Relaxed crystal structures

Ti2Pd4Zn (I4/mmm), relaxed in r2SCAN:
{"group": "I4/mmm", "cell": {"a": 3.252, "c": 19.858}, "sites": [["Zn", "2a", 0, 0, 0], ["Ti", "4e", 0, 0, 0.1461], ["Pd", "4e", 0, 0, 0.4305], ["Pd", "4e", 0, 0, 0.2902]]}

Ti2Au2Zn (I4/mmm), relaxed in r2SCAN:
{"group": "I4/mmm", "cell": {"a": 3.362, "c": 14.399}, "sites": [["Zn", "2a", 0, 0, 0], ["Ti", "4e", 0, 0, 0.4017], ["Au", "4e", 0, 0, 0.1936]]}

Ti2ZnBi (I4/mmm), relaxed in r2SCAN:
{"group": "I4/mmm", "cell": {"a": 3.927, "c": 22.512}, "sites": [["Zn", "2a", 0, 0, 0], ["Zn", "2b", 0, 0, 0.5], ["Ti", "8g", 0, 0.5, 0.0878], ["Bi", "4e", 0, 0, 0.1866]]}

Ti2ZnPb (Cmmm), relaxed in r2SCAN:
{"group": "Cmmm", "cell": {"a": 4.126, "b": 21.95, "c": 3.676}, "sites": [["Ti", "4i", 0, 0.4092, 0], ["Ti", "4j", 0, 0.0906, 0.5], ["Zn", "2a", 0, 0, 0], ["Zn", "2c", 0.5, 0, 0.5], ["Pb", "4i", 0, 0.1973, 0]]}

Ti4Co2Au2Zn (I4/mmm), relaxed in r2SCAN:
{"group": "I4/mmm", "cell": {"a": 3.156, "c": 27.345}, "sites": [["Zn", "2a", 0, 0, 0], ["Ti", "4e", 0, 0, 0.4429], ["Co", "4e", 0, 0, 0.1106], ["Ti", "4e", 0, 0, 0.3396], ["Au", "4e", 0, 0, 0.216]]}

Ti4Ir2Au2Zn (I4/mmm), relaxed in r2SCAN:
{"group": "I4/mmm", "cell": {"a": 2.939, "c": 32.791}, "sites": [["Zn", "2a", 0, 0, 0], ["Ti", "4e", 0, 0, 0.4459], ["Ir", "4e", 0, 0, 0.104], ["Ti", "4e", 0, 0, 0.3417], ["Au", "4e", 0, 0, 0.2172]]}

Ti8Ir4PtAu3Zn2 (Amm2), relaxed in r2SCAN:
{"group": "Amm2", "cell": {"a": 4.138, "b": 4.137, "c": 32.822}, "sites": [["Zn", "2a", 0, 0, 0.0002], ["Zn", "2b", 0.5, 0, 0.5], ["Ti", "2b", 0.5, 0, 0.0549], ["Ti", "2a", 0, 0, 0.5549], ["Ti", "2b", 0.5, 0, 0.9453], ["Ti", "2a", 0, 0, 0.4452], ["Ir", "2a", 0, 0, 0.1049], ["Ir", "2b", 0.5, 0, 0.6062], ["Ir", "2a", 0, 0, 0.8949], ["Ir", "2b", 0.5, 0, 0.395], ["Ti", "2b", 0.5, 0, 0.1597], ["Ti", "2a", 0, 0, 0.6597], ["Ti", "2b", 0.5, 0, 0.8408], ["Ti", "2a", 0, 0, 0.3406], ["Pt", "2a", 0, 0, 0.2117], ["Au", "2b", 0.5, 0, 0.7191], ["Au", "2a", 0, 0, 0.7814], ["Au", "2b", 0.5, 0, 0.2814]]}

Ti8Ir4PtAu3Zn2 (Cmmm), relaxed in r2SCAN:
{"group": "Cmmm", "cell": {"a": 4.093, "b": 33.763, "c": 4.059}, "sites": [["Pt", "2a", 0, 0, 0], ["Au", "2c", 0.5, 0, 0.5], ["Ti", "4i", 0, 0.4411, 0], ["Ti", "4j", 0, 0.0587, 0.5], ["Ir", "4i", 0, 0.1099, 0], ["Ir", "4j", 0, 0.3897, 0.5], ["Ti", "4i", 0, 0.337, 0], ["Ti", "4j", 0, 0.162, 0.5], ["Au", "4i", 0, 0.22, 0], ["Zn", "4j", 0, 0.2768, 0.5]]}

Ti8Ir4PtAu3Zn2 (Amm2), relaxed in r2SCAN:
{"group": "Amm2", "cell": {"a": 2.915, "b": 13.752, "c": 14.147}, "sites": [["Zn", "2a", 0, 0, 0.0185], ["Ti", "4d", 0, 0.1784, 0.165], ["Ti", "4d", 0, 0.1799, 0.7962], ["Ti", "2a", 0, 0, 0.3308], ["Ti", "2a", 0, 0, 0.6657], ["Ti", "4d", 0, 0.3327, -0.0199], ["Pt", "2b", 0.5, 0, 0.1754], ["Au", "2b", 0.5, 0, 0.8447], ["Au", "4e", 0.5, 0.1624, -0.0199], ["Zn", "2b", 0.5, 0, 0.5], ["Ir", "4e", 0.5, 0.155, 0.3294], ["Ir", "4e", 0.5, 0.1545, 0.6303]]}
